Relaxed surfaces of Ti4Cu3Te8 (P-3m1)

Miller indices refer to the conventional cell with roughly a = 7.7 Å, c = 6.5 Å. A slab's termination, or an adsorbate's site, needn't be the most stable one. Unless it was free, the lattice is the bulk crystal's, which may come from another functional.

A (0001) slab with H2O added as an adsorbate (12 Cu, 2 H, 1 O, 32 Te and 16 Ti atoms, net moment 0.3 μB), relaxed in r2SCAN with the first 33 atoms held:
63
Lattice="7.9231 0 0 0 13.7233 0 0 0 27.5414" pbc="T T F"
Cu 5.967 3.373 6.827
Cu 0.041 6.851 6.832
Cu 2.047 10.354 6.818
Te 7.837 9.249 7.51
Te 0.091 2.232 7.643
Te 3.887 2.209 7.582
Te 2.065 5.64 7.607
Te 5.848 5.752 7.571
Te 4.053 9.125 7.624
Te 5.912 12.589 7.648
Te 2.003 12.693 7.664
Ti 4.008 0.042 9.316
Ti 2.037 3.404 9.312
Ti 3.92 6.883 9.269
Ti 5.954 10.334 9.309
Ti 7.859 13.681 9.258
Ti 5.876 3.373 9.392
Ti 0.024 6.892 9.398
Ti 1.965 10.274 9.388
Te 1.962 1.133 10.951
Te 5.961 1.133 10.951
Te 0 4.574 10.986
Te 3.962 4.596 10.951
Te 1.999 7.994 10.951
Te 5.924 7.994 10.951
Te 3.962 11.436 10.986
Te 0 11.458 10.951
Cu 3.962 0 12.521
Cu 1.981 3.431 12.521
Cu 5.942 3.431 12.521
Cu 0 6.862 12.521
Cu 1.981 10.292 12.521
Cu 5.942 10.292 12.521
Te 6.054 12.619 13.878
Te 2.078 5.777 13.981
Te 0.024 2.264 14.134
Te 3.973 2.298 14.137
Te 5.939 5.746 14.107
Te 0.005 9.145 14.122
Te 3.987 9.152 14.073
Te 2.01 12.591 14.214
Ti 5.905 10.499 15.626
Ti 4.248 13.622 15.634
Ti 6.016 3.477 15.715
Ti 1.898 3.659 15.696
Ti 0.136 6.706 15.697
Ti 2.017 10.219 15.717
Ti 3.911 6.964 15.784
Ti 7.72 13.612 15.771
Te 1.908 1.128 17.24
Te 6.003 7.879 17.308
Te 4.033 4.642 17.368
Te 1.968 7.991 17.404
Te 0.102 11.453 17.439
Te 6.035 1.222 17.504
Te 7.855 4.648 17.503
Te 3.906 11.354 17.547
Cu 3.928 0.056 18.171
Cu 6.024 10.182 18.19
Cu 2.006 3.435 18.296
O 2.289 3.174 20.347
H 2.362 2.221 20.478
H 3.151 3.538 20.58

A (0001) slab with NH3 added as an adsorbate (12 Cu, 3 H, 1 N, 32 Te and 16 Ti atoms, net moment 0.3 μB), relaxed in r2SCAN with the first 33 atoms held:
64
Lattice="7.9231 0 0 0 13.7233 0 0 0 27.5414" pbc="T T F"
Cu 5.967 3.373 6.827
Cu 0.041 6.851 6.832
Cu 2.047 10.354 6.818
Te 7.837 9.249 7.51
Te 0.091 2.232 7.643
Te 3.887 2.209 7.582
Te 2.065 5.64 7.607
Te 5.848 5.752 7.571
Te 4.053 9.125 7.624
Te 5.912 12.589 7.648
Te 2.003 12.693 7.664
Ti 4.008 0.042 9.316
Ti 2.037 3.404 9.312
Ti 3.92 6.883 9.269
Ti 5.954 10.334 9.309
Ti 7.859 13.681 9.258
Ti 5.876 3.373 9.392
Ti 0.024 6.892 9.398
Ti 1.965 10.274 9.388
Te 1.962 1.133 10.951
Te 5.961 1.133 10.951
Te 0 4.574 10.986
Te 3.962 4.596 10.951
Te 1.999 7.994 10.951
Te 5.924 7.994 10.951
Te 3.962 11.436 10.986
Te 0 11.458 10.951
Cu 3.962 0 12.521
Cu 1.981 3.431 12.521
Cu 5.942 3.431 12.521
Cu 0 6.862 12.521
Cu 1.981 10.292 12.521
Cu 5.942 10.292 12.521
Te 6.054 12.621 13.879
Te 2.075 5.772 13.986
Te 0.024 2.267 14.129
Te 3.972 2.297 14.13
Te 5.937 5.747 14.107
Te 0.004 9.148 14.124
Te 3.985 9.152 14.076
Te 2.01 12.594 14.214
Ti 5.902 10.502 15.625
Ti 4.246 13.627 15.632
Ti 6.01 3.472 15.705
Ti 1.902 3.651 15.717
Ti 0.133 6.713 15.695
Ti 2.018 10.225 15.721
Ti 3.906 6.958 15.783
Ti 7.722 13.623 15.767
Te 1.907 1.148 17.233
Te 5.999 7.879 17.31
Te 4.024 4.633 17.363
Te 1.966 7.992 17.405
Te 0.1 11.462 17.439
Te 6.035 1.227 17.505
Te 7.852 4.646 17.493
Te 3.905 11.36 17.551
Cu 3.922 0.064 18.162
Cu 6.025 10.184 18.185
Cu 2.004 3.438 18.36
N 2.077 3.373 20.384
H 2.999 3.099 20.706
H 1.412 2.703 20.754
H 1.867 4.276 20.793

A (0001) slab (12 Cu, 32 Te and 16 Ti atoms, net moment 0.3 μB), relaxed in r2SCAN with the first 33 atoms held:
60
Lattice="7.9231 0 0 0 13.7233 0 0 0 27.5414" pbc="T T F"
Cu 5.967 3.373 6.827
Cu 0.041 6.851 6.832
Cu 2.047 10.354 6.818
Te 7.837 9.249 7.51
Te 0.091 2.232 7.643
Te 3.887 2.209 7.582
Te 2.065 5.64 7.607
Te 5.848 5.752 7.571
Te 4.053 9.125 7.624
Te 5.912 12.589 7.648
Te 2.003 12.693 7.664
Ti 4.008 0.042 9.316
Ti 2.037 3.404 9.312
Ti 3.92 6.883 9.269
Ti 5.954 10.334 9.309
Ti 7.859 13.681 9.258
Ti 5.876 3.373 9.392
Ti 0.024 6.892 9.398
Ti 1.965 10.274 9.388
Te 1.962 1.133 10.951
Te 5.961 1.133 10.951
Te 0 4.574 10.986
Te 3.962 4.596 10.951
Te 1.999 7.994 10.951
Te 5.924 7.994 10.951
Te 3.962 11.436 10.986
Te 0 11.458 10.951
Cu 3.962 0 12.521
Cu 1.981 3.431 12.521
Cu 5.942 3.431 12.521
Cu 0 6.862 12.521
Cu 1.981 10.292 12.521
Cu 5.942 10.292 12.521
Te 6.052 12.608 13.888
Te 2.087 5.793 13.961
Te 0.023 2.251 14.129
Te 3.982 2.284 14.132
Te 5.946 5.738 14.118
Te 0.011 9.141 14.126
Te 3.99 9.144 14.076
Te 2.016 12.585 14.217
Ti 1.917 3.657 15.617
Ti 5.904 10.484 15.634
Ti 6.012 3.461 15.723
Ti 0.149 6.706 15.7
Ti 2.029 10.22 15.724
Ti 4.255 13.61 15.656
Ti 3.922 6.954 15.792
Ti 7.723 13.602 15.776
Te 1.918 1.095 17.247
Te 6.014 7.869 17.311
Te 4.043 4.625 17.382
Te 1.98 7.982 17.407
Te 0.105 11.441 17.44
Te 6.048 1.214 17.506
Te 7.875 4.633 17.494
Te 3.915 11.345 17.558
Cu 3.947 0.05 18.202
Cu 2.024 3.391 18.174
Cu 6.031 10.169 18.202
